Relaxed surfaces of Ni3GaGeSi4 (P3m1)

Miller indices refer to the conventional cell with roughly a = 3.9 Å, c = 9.4 Å. A slab's termination, or an adsorbate's site, needn't be the most stable one. Unless it was free, the lattice is the bulk crystal's, which may come from another functional.

A (0001) slab (2 Ga, 2 Ge, 6 Ni and 8 Si atoms), relaxed in r2SCAN with the first 8 atoms held:
18
Lattice="3.8628 0 0 -1.9314 3.3453 0 0 0 31.2786" pbc="T T F"
Si 0 0 11.722
Ga 0 2.23 13.292
Ni 0 0 14.107
Si 1.931 1.115 14.827
Ge 0 0 16.452
Ni 1.931 1.115 17.294
Si 0 2.23 18.06
Si 1.931 1.115 19.624
Ge 0 0 7.046
Ni 1.931 1.115 7.913
Si 0 2.23 8.565
Si 1.931 1.115 10.181
Ni 0 2.23 10.89
Ni 0 2.23 20.324
Si 0 0 21.204
Ga 0 2.23 22.779
Ni 0 0 23.563
Si 1.931 1.115 24.184

A (10-11) slab (4 Ga, 4 Ge, 12 Ni and 16 Si atoms), relaxed in r2SCAN with the first 18 atoms held:
36
Lattice="3.8628 0 0 1.9314 10.0357 0 0 0 25.0409" pbc="T T F"
Si 3.863 8.865 10.144
Si 3.863 2.25 10.17
Si 1.931 5.566 10.16
Ni 3.863 4.401 10.931
Ni 1.931 1.156 10.966
Ni 1.931 7.815 10.955
Si 1.931 3.352 11.743
Ga 3.863 6.675 11.735
Ge 1.931 10.026 11.737
Si 1.931 1.135 13.324
Si 3.863 4.451 13.314
Si 1.931 7.75 13.298
Ni 3.863 0.041 14.12
Ni 1.931 3.286 14.085
Ni 3.863 6.7 14.109
Si 3.863 2.237 14.897
Ga 1.931 5.56 14.889
Ge 3.863 8.911 14.891
Si 1.931 3.339 7.143
Si 1.931 10.023 7.07
Si 3.863 6.64 7.195
Ni 3.863 8.924 7.723
Ni 3.863 2.241 7.809
Ni 1.931 5.496 7.849
Ge 1.931 1.083 8.565
Si 3.863 4.433 8.58
Ga 1.931 7.799 8.554
Si 3.863 0.005 16.511
Si 1.931 3.345 16.494
Si 3.863 6.701 16.527
Ni 3.863 2.189 17.168
Ni 3.863 8.974 17.246
Ni 1.931 5.594 17.272
Si 1.931 1.156 17.873
Ga 3.863 4.43 18.027
Ge 1.931 7.806 18.09

A (10-12) slab (4 Ga, 4 Ge, 12 Ni and 16 Si atoms), relaxed in r2SCAN with the first 14 atoms held:
36
Lattice="3.8628 0 0 0 11.5883 0 0 0 24.8842" pbc="T T F"
Si 1.931 3.855 10.614
Ge 0 9.648 10.614
Ni 0 2.524 11.039
Si 1.931 1.294 11.535
Si 0 7.034 11.497
Ni 1.931 5.802 11.991
Ga 0 4.493 12.431
Si 1.931 10.317 12.453
Ni 0 9.049 12.921
Si 0 1.923 13.346
Ge 1.931 7.717 13.345
Ni 1.931 0.592 13.77
Si 1.931 5.102 14.228
Si 0 10.951 14.266
Si 1.931 2.472 7.191
Ni 0 1.258 7.569
Ge 1.931 11.416 7.807
Si 0 5.72 8.052
Ni 1.931 4.422 8.388
Si 1.931 9.059 8.744
Si 0 3.198 8.794
Ni 0 7.806 9.166
Si 0 0.621 9.721
Ga 1.931 6.465 9.67
Ni 1.931 10.986 10.261
Ni 0 3.853 14.655
Ga 1.931 2.574 15.172
Si 0 8.327 15.208
Ni 1.931 7.038 15.641
Si 1.931 11.581 16.124
Ge 0 5.697 16.268
Ni 0 10.27 16.415
Si 1.931 9.055 16.817
Si 0 3.249 16.948
Ni 1.931 1.994 17.416
Ga 0 0.638 17.835

A (10-13) slab (5 Ga, 5 Ge, 15 Ni and 20 Si atoms), relaxed in r2SCAN with the first 15 atoms held:
45
Lattice="3.8628 0 0 1.9314 13.7928 0 0 0 25.0622" pbc="T T F"
Si 1.931 2.427 10.793
Ni 3.863 1.039 10.945
Si 3.863 13.528 11.188
Si 3.863 10.832 11.58
Ni 1.931 9.495 11.788
Ge 3.863 8.106 11.939
Si 3.863 5.369 12.287
Ni 1.931 4.063 12.528
Ga 3.863 2.693 12.7
Si 1.931 13.786 13.088
Ni 3.863 12.397 13.24
Si 1.931 11.093 13.483
Si 1.931 8.398 13.874
Ni 3.863 7.061 14.082
Ge 1.931 5.672 14.234
Si 1.931 1.728 7.168
Ni 3.863 0.452 7.314
Ge 3.863 12.798 7.254
Si 3.863 10.304 7.693
Ga 3.863 7.363 7.928
Ni 1.931 8.973 7.874
Si 3.863 4.846 8.504
Ni 1.931 3.437 8.683
Si 3.863 2.147 8.859
Si 1.931 13.205 9.292
Ge 1.931 10.5 9.608
Ni 3.863 11.899 9.57
Si 1.931 7.781 9.856
Ni 3.863 6.523 10.266
Ga 1.931 5.132 10.356
Si 1.931 2.926 14.664
Ni 3.863 1.611 14.779
Ga 1.931 0.25 15.049
Ni 1.931 10.016 15.442
Si 3.863 11.381 15.461
Si 3.863 8.748 15.714
Si 3.863 5.907 16.197
Ni 1.931 4.57 16.366
Ge 3.863 3.103 16.73
Si 3.863 0.534 16.889
Ni 3.863 12.975 17.145
Ga 1.931 11.485 17.504
Si 1.931 8.937 17.579
Ni 3.863 7.641 17.652
Si 1.931 6.378 17.848
